Relaxed structures: Pm-3m Ca3SnO(110) on F-43m InAs(110)

3 cells of Ca3SnO(110) on 4 of InAs(110), with [1-11] along [1-10]; the film is strained by +3.4% and +3.4% in the plane and −1.2% along its normal. The learned potential PET-MAD placed the film on the substrate, for up to three pairs of terminations. DFT then relaxed up to 6 Å on each side of the interface, with the rest of the substrate held and the rest of the film rigid, and the same atoms of each slab alone.

The interface (44 As, 63 Ca, 44 In, 21 O and 21 Sn atoms), relaxed in r2SCAN+rVV10:
193
Lattice="8.6093 0 0 0 12.1754 0 0 0 60.48" pbc="T T F"
As 2.158 1.722 7.1
As 6.462 1.722 7.1
As 2.158 7.81 7.1
As 6.462 7.81 7.1
In 0.003 0.433 7.832
In 4.308 0.433 7.832
In 0.003 6.521 7.832
In 4.308 6.521 7.832
In 2.162 3.034 9.411
In 6.467 3.034 9.411
In 2.162 9.122 9.411
In 6.467 9.122 9.411
As 0.009 4.554 9.534
As 4.314 4.554 9.534
As 0.009 10.642 9.534
As 4.314 10.642 9.534
As 2.156 1.553 11.627
As 6.461 1.553 11.627
As 2.156 7.641 11.627
As 6.461 7.641 11.627
In 0.003 0.021 11.686
In 4.308 0.021 11.686
In 0.003 6.109 11.686
In 4.308 6.109 11.686
In 2.152 3.044 13.803
In 6.457 3.044 13.803
As 0 4.566 13.803
As 4.305 4.566 13.803
In 2.152 9.132 13.803
In 6.457 9.132 13.803
As 0 10.653 13.803
As 4.305 10.653 13.803
In 0 0 15.956
In 4.305 0 15.956
As 2.152 1.522 15.956
As 6.457 1.522 15.956
In 0 6.088 15.956
In 4.305 6.088 15.956
As 2.152 7.61 15.956
As 6.457 7.61 15.956
In 2.152 3.044 18.108
In 6.457 3.044 18.108
As 0 4.566 18.108
As 4.305 4.566 18.108
In 2.152 9.132 18.108
In 6.457 9.132 18.108
As 0 10.653 18.108
As 4.305 10.653 18.108
In 0 0 20.26
In 4.305 0 20.26
As 2.152 1.522 20.26
As 6.457 1.522 20.26
In 0 6.088 20.26
In 4.305 6.088 20.26
As 2.152 7.61 20.26
As 6.457 7.61 20.26
In 2.152 3.044 22.413
In 6.457 3.044 22.413
As 0 4.566 22.413
As 4.305 4.566 22.413
In 2.152 9.132 22.413
In 6.457 9.132 22.413
As 0 10.653 22.413
As 4.305 10.653 22.413
In 4.336 0.07 24.486
As 2.147 1.526 24.544
In 8.551 6.113 24.479
As 2.171 7.526 24.489
In 8.571 0.027 24.6
As 6.452 1.597 24.632
As 6.422 7.648 24.612
In 4.346 5.994 24.678
In 2.119 9.287 26.417
As 8.527 4.415 26.543
As 4.28 10.749 26.595
In 2.169 3.015 26.712
In 6.439 9.247 26.743
As 8.6 10.786 26.817
In 6.407 2.853 26.998
As 4.313 4.579 27.021
In 0.006 6.589 27.844
As 2.058 7.999 28.657
In 3.906 11.979 28.922
As 2.01 1.733 28.969
As 6.467 7.737 28.983
In 4.077 6.411 29.149
As 6.476 1.174 29.195
In 0.35 11.807 29.385
Ca 4.339 3.222 29.949
Ca 6.082 10.504 30.423
Ca 0.46 7.186 30.834
Ca 0.756 3.138 31.343
Sn 3.25 5.629 31.899
Sn 6.206 1.638 31.967
Sn 0.313 10.12 31.991
Ca 3.176 11.98 31.968
Ca 6.035 7.692 32.092
O 7.663 6.122 32.205
O 4.907 9.775 32.172
O 1.948 1.65 32.341
Ca 6.382 4.651 33.375
Ca 3.245 8.873 33.413
Ca 3.336 2.76 33.643
Ca 0.42 0.747 33.657
Ca 6.144 10.842 33.721
Ca 0.451 6.598 33.858
O 4.878 3.768 35.303
Ca 3.529 5.841 35.294
O 1.957 7.848 35.284
Ca 0.528 9.893 35.322
Ca 6.259 1.77 35.396
Sn 0.543 3.768 35.356
Sn 6.286 7.854 35.373
Sn 3.41 11.9 35.358
O 7.671 11.932 35.389
Ca 0.561 0.762 37.001
Ca 3.431 2.791 37.001
Ca 6.301 4.82 37.001
Ca 0.561 6.849 37.001
Ca 3.431 8.879 37.001
Ca 6.301 10.908 37.001
O 1.996 1.776 38.68
Sn 6.301 1.776 38.68
Ca 0.561 3.806 38.68
Sn 3.431 5.835 38.68
O 7.735 5.835 38.68
Ca 6.301 7.864 38.68
Sn 0.561 9.893 38.68
O 4.866 9.893 38.68
Ca 3.431 11.923 38.68
Ca 0.561 0.762 40.359
Ca 3.431 2.791 40.359
Ca 6.301 4.82 40.359
Ca 0.561 6.849 40.359
Ca 3.431 8.879 40.359
Ca 6.301 10.908 40.359
Ca 6.301 1.776 42.038
Sn 0.561 3.806 42.038
O 4.866 3.806 42.038
Ca 3.431 5.835 42.038
O 1.996 7.864 42.038
Sn 6.301 7.864 42.038
Ca 0.561 9.893 42.038
Sn 3.431 11.923 42.038
O 7.735 11.923 42.038
Ca 0.561 0.762 43.717
Ca 3.431 2.791 43.717
Ca 6.301 4.82 43.717
Ca 0.561 6.849 43.717
Ca 3.431 8.879 43.717
Ca 6.301 10.908 43.717
O 1.996 1.776 45.396
Sn 6.301 1.776 45.396
Ca 0.561 3.806 45.396
Sn 3.431 5.835 45.396
O 7.735 5.835 45.396
Ca 6.301 7.864 45.396
Sn 0.561 9.893 45.396
O 4.866 9.893 45.396
Ca 3.431 11.923 45.396
Ca 0.561 0.762 47.075
Ca 3.431 2.791 47.075
Ca 6.301 4.82 47.075
Ca 0.561 6.849 47.075
Ca 3.431 8.879 47.075
Ca 6.301 10.908 47.075
Ca 6.345 1.805 48.74
Sn 0.525 3.783 48.718
O 4.865 3.805 48.709
Ca 3.475 5.864 48.74
Sn 6.264 7.842 48.718
O 1.996 7.863 48.709
Ca 0.606 9.922 48.74
Sn 3.394 11.9 48.718
O 7.735 11.922 48.709
Ca 3.367 2.744 50.257
Ca 0.497 6.803 50.257
Ca 6.236 10.861 50.257
Ca 0.475 0.698 50.682
Ca 6.214 4.757 50.682
Ca 3.345 8.815 50.682
Sn 6.217 1.718 52.06
O 2.18 1.913 52.058
Ca 0.542 3.788 52.05
Sn 3.347 5.776 52.06
O 7.92 5.972 52.058
Ca 6.282 7.847 52.05
Sn 0.477 9.835 52.06
O 5.05 10.03 52.058
Ca 3.412 11.905 52.05
Ca 3.693 2.977 53.404
Ca 0.823 7.035 53.404
Ca 6.563 11.094 53.404

The strained slab of Pm-3m Ca3SnO(110) alone (63 Ca, 21 O and 21 Sn atoms), relaxed in r2SCAN+rVV10:
105
Lattice="8.6093 0 0 0 12.1754 0 0 0 35.84" pbc="T T F"
Ca 3.652 2.957 6.559
Ca 0.784 7.015 6.559
Ca 6.518 11.072 6.56
Sn 6.189 1.707 7.897
O 2.158 1.898 7.909
Ca 0.506 3.778 7.92
Sn 3.32 5.765 7.897
O 7.896 5.958 7.909
Ca 6.251 7.83 7.921
Sn 0.448 9.823 7.896
O 5.023 10.018 7.91
Ca 3.376 11.898 7.922
Ca 0.451 0.693 9.282
Ca 6.191 4.75 9.284
Ca 3.323 8.813 9.275
Ca 3.328 2.729 9.699
Ca 0.46 6.787 9.699
Ca 6.198 10.843 9.699
Ca 6.297 1.781 11.22
Sn 0.483 3.76 11.216
O 4.824 3.785 11.237
Ca 3.428 5.843 11.22
O 1.952 7.843 11.238
Sn 6.223 7.818 11.217
Ca 0.559 9.899 11.22
Sn 3.353 11.877 11.217
O 7.693 11.902 11.237
Ca 0.527 0.746 12.884
Ca 3.397 2.775 12.884
Ca 6.267 4.804 12.884
Ca 0.527 6.834 12.884
Ca 3.397 8.863 12.884
Ca 6.267 10.892 12.884
O 1.962 1.761 14.563
Sn 6.267 1.761 14.563
Ca 0.527 3.79 14.563
Sn 3.397 5.819 14.563
O 7.702 5.819 14.563
Ca 6.267 7.848 14.563
Sn 0.527 9.877 14.563
O 4.832 9.877 14.563
Ca 3.397 11.907 14.563
Ca 0.527 0.746 16.242
Ca 3.397 2.775 16.242
Ca 6.267 4.804 16.242
Ca 0.527 6.834 16.242
Ca 3.397 8.863 16.242
Ca 6.267 10.892 16.242
Ca 6.267 1.761 17.921
Sn 0.527 3.79 17.921
O 4.832 3.79 17.921
Ca 3.397 5.819 17.921
O 1.962 7.848 17.921
Sn 6.267 7.848 17.921
Ca 0.527 9.877 17.921
Sn 3.397 11.907 17.921
O 7.702 11.907 17.921
Ca 0.527 0.746 19.6
Ca 3.397 2.775 19.6
Ca 6.267 4.804 19.6
Ca 0.527 6.834 19.6
Ca 3.397 8.863 19.6
Ca 6.267 10.892 19.6
O 1.962 1.761 21.279
Sn 6.267 1.761 21.279
Ca 0.527 3.79 21.279
Sn 3.397 5.819 21.279
O 7.702 5.819 21.279
Ca 6.267 7.848 21.279
Sn 0.527 9.877 21.279
O 4.832 9.877 21.279
Ca 3.397 11.907 21.279
Ca 0.527 0.746 22.958
Ca 3.397 2.775 22.958
Ca 6.267 4.804 22.958
Ca 0.527 6.834 22.958
Ca 3.397 8.863 22.958
Ca 6.267 10.892 22.958
Ca 6.311 1.79 24.623
Sn 0.491 3.768 24.601
O 4.832 3.789 24.592
Ca 3.442 5.848 24.623
O 1.962 7.847 24.592
Sn 6.231 7.826 24.601
Ca 0.572 9.906 24.623
Sn 3.361 11.885 24.601
O 7.702 11.906 24.592
Ca 3.333 2.728 26.14
Ca 0.463 6.787 26.14
Ca 6.203 10.845 26.14
Ca 0.441 0.682 26.565
Ca 6.181 4.741 26.565
Ca 3.311 8.799 26.565
Sn 6.183 1.702 27.943
O 2.147 1.897 27.941
Ca 0.508 3.772 27.933
Sn 3.313 5.76 27.943
O 7.886 5.956 27.941
Ca 6.248 7.831 27.933
Sn 0.443 9.819 27.943
O 5.017 10.014 27.941
Ca 3.378 11.889 27.933
Ca 3.659 2.961 29.287
Ca 0.79 7.02 29.287
Ca 6.529 11.078 29.287
